Relaxed structures from a DFT study of Ti on Si's site next to a vacancy of C in SiC (P63mc); 4H polytype, on the hexagonal site of C and the quasi-cubic site of Si

They can include metastable forms, forms that only their symmetry keeps from distorting, and reference structures, such as a clean host or a free molecule. Many lattices were held, and may come from another functional. Learned potentials proposed many of the starting structures, and made any amorphous part.

A supercell with the defect (79 C, 79 Si and 1 Ti atoms, charge +1, net moment 1 μB), relaxed in HSE06:
159
Lattice="-6.1558 10.6622 0 7.6948 -2.6655 -10.0772 -12.3116 -5.3311 0" pbc="T T T"
Si -4.614 -7.995 -10.076
Si -0.021 -5.319 -10.068
Si 1.543 -2.662 -10.071
Si 4.608 -2.676 -10.071
Si -6.155 0.01 -10.07
Si -3.068 -0.02 -10.066
Si -7.706 2.663 -10.073
Si 0.024 5.331 -10.067
Si -4.688 2.678 -10.025
Si -3.12 5.372 -10.021
C -6.156 -5.334 -8.186
C -3.079 -5.33 -8.186
C -7.693 -2.665 -8.188
C -4.617 -2.667 -8.185
C -1.541 -2.663 -8.186
C 1.538 -2.663 -8.184
C 4.615 -2.671 -8.186
C -9.232 0.001 -8.189
C -6.151 0.004 -8.186
C -3.08 0.001 -8.185
C -0.003 0.003 -8.194
C 3.079 -0.001 -8.189
C -10.773 2.667 -8.185
C -7.696 2.669 -8.186
C -4.623 2.678 -8.169
C -1.563 2.681 -8.219
C 1.538 2.668 -8.195
C -6.161 5.336 -8.182
C -3.09 5.335 -8.165
C 0 5.333 -8.186
Si -4.617 -6.22 -7.558
Si -6.158 -3.556 -7.561
Si -3.079 -3.554 -7.558
Si -0.004 -3.548 -7.554
Si -7.697 -0.89 -7.559
Si -4.616 -0.89 -7.557
Si -1.538 -0.885 -7.559
Si 1.535 -0.881 -7.558
Si 4.615 -0.888 -7.56
Si -9.237 1.775 -7.557
Si -3.066 1.785 -7.565
Si -0.023 1.792 -7.593
Si 3.074 1.778 -7.562
Si -7.701 4.445 -7.555
Si -1.54 4.429 -7.564
Si 1.539 4.441 -7.559
Si 0 7.106 -7.555
Si -6.169 1.773 -7.547
Si -4.629 4.452 -7.536
Si -3.082 7.123 -7.544
C -7.696 -6.221 -5.661
C -9.236 -3.554 -5.666
C -6.159 -3.555 -5.663
C -3.077 -3.557 -5.656
C -10.773 -0.888 -5.665
C -7.695 -0.888 -5.663
C -4.618 -0.891 -5.66
C -1.539 -0.887 -5.666
C 1.538 -0.887 -5.664
C -12.314 1.777 -5.662
C -9.234 1.777 -5.663
C -6.155 1.774 -5.66
C -3.082 1.773 -5.665
C -0.005 1.78 -5.681
C -10.771 4.443 -5.656
C -7.692 4.441 -5.658
C -4.616 4.442 -5.653
C -1.54 4.445 -5.665
C -6.155 7.109 -5.66
C -3.078 7.111 -5.654
Si -6.158 -5.329 -5.054
Si -4.619 -2.667 -5.053
Si -7.7 -2.664 -5.045
Si -1.535 -2.659 -5.045
Si -9.235 -0.001 -5.041
Si -6.156 -0.003 -5.039
Si -3.076 0 -5.041
Si 0 0.008 -5.048
Si 3.075 0.003 -5.043
Si -13.847 2.667 -5.036
Si -10.774 2.661 -5.045
Si -7.692 2.661 -5.042
Si -4.612 2.662 -5.037
Si -1.538 2.665 -5.048
Si 1.533 2.665 -5.049
Si -9.228 5.329 -5.049
Si -6.15 5.333 -5.039
Si -3.072 5.332 -5.035
Si 0 5.329 -5.042
Si -4.617 8.002 -5.036
C -10.774 -2.667 -3.154
C -7.697 -2.665 -3.151
C -12.31 -0.004 -3.15
C 0.002 0.001 -3.154
C -10.775 2.66 -3.155
C -7.682 2.656 -3.156
C -1.538 2.66 -3.153
C -6.141 5.324 -3.154
C -7.69 8.001 -3.156
C -9.232 -5.331 -3.15
C -4.619 -2.666 -3.145
C -9.232 -0.001 -3.149
C -6.152 -0.007 -3.149
C -3.077 -0.01 -3.147
C -13.844 2.668 -3.143
C -4.611 2.659 -3.149
C -12.318 5.331 -3.146
C -9.212 5.318 -3.123
C -3.07 5.33 -3.147
C -4.613 7.997 -3.146
Si -10.772 6.216 -2.602
Si -10.773 -4.44 -2.524
Si -7.703 -4.436 -2.528
Si -12.313 -1.782 -2.523
Si -9.239 -1.776 -2.523
Si -6.163 -1.778 -2.526
Si -3.072 -1.785 -2.527
Si -13.843 0.888 -2.519
Si -10.773 0.881 -2.52
Si -7.69 0.88 -2.519
Si -4.612 0.884 -2.521
Si -1.537 0.885 -2.523
Si -9.224 3.511 -2.532
Si -6.146 3.548 -2.521
Si -15.386 3.556 -2.52
Si -12.303 3.554 -2.525
Si -3.071 3.551 -2.521
Si -7.651 6.234 -2.532
Si -4.604 6.219 -2.517
Si -6.148 8.892 -2.521
C -9.225 3.471 -0.655
C -7.617 6.255 -0.655
C -10.769 -4.438 -0.624
C -12.316 -1.785 -0.624
C -9.24 -1.774 -0.624
C -6.166 -1.792 -0.627
C -13.834 0.902 -0.622
C -10.779 0.88 -0.623
C -7.686 0.875 -0.623
C -4.612 0.878 -0.623
C -1.542 0.87 -0.624
C -6.145 3.547 -0.627
C -15.38 3.56 -0.622
C -12.273 3.596 -0.624
C -3.069 3.554 -0.623
C -13.849 6.238 -0.628
C -4.6 6.218 -0.623
C -9.247 8.83 -0.624
C -6.147 8.896 -0.623
Ti -9.402 5.433 -0.266
Si -10.778 -2.664 -0.001
Si -15.379 0.003 -0.001
Si -12.313 -0.009 0.001
Si -9.234 0 0
Si -16.924 2.662 -0.001
Si -7.68 2.66 0
Si -4.608 2.663 -0.002
Si -1.542 2.657 -0.001
Si -6.14 5.322 -0.002
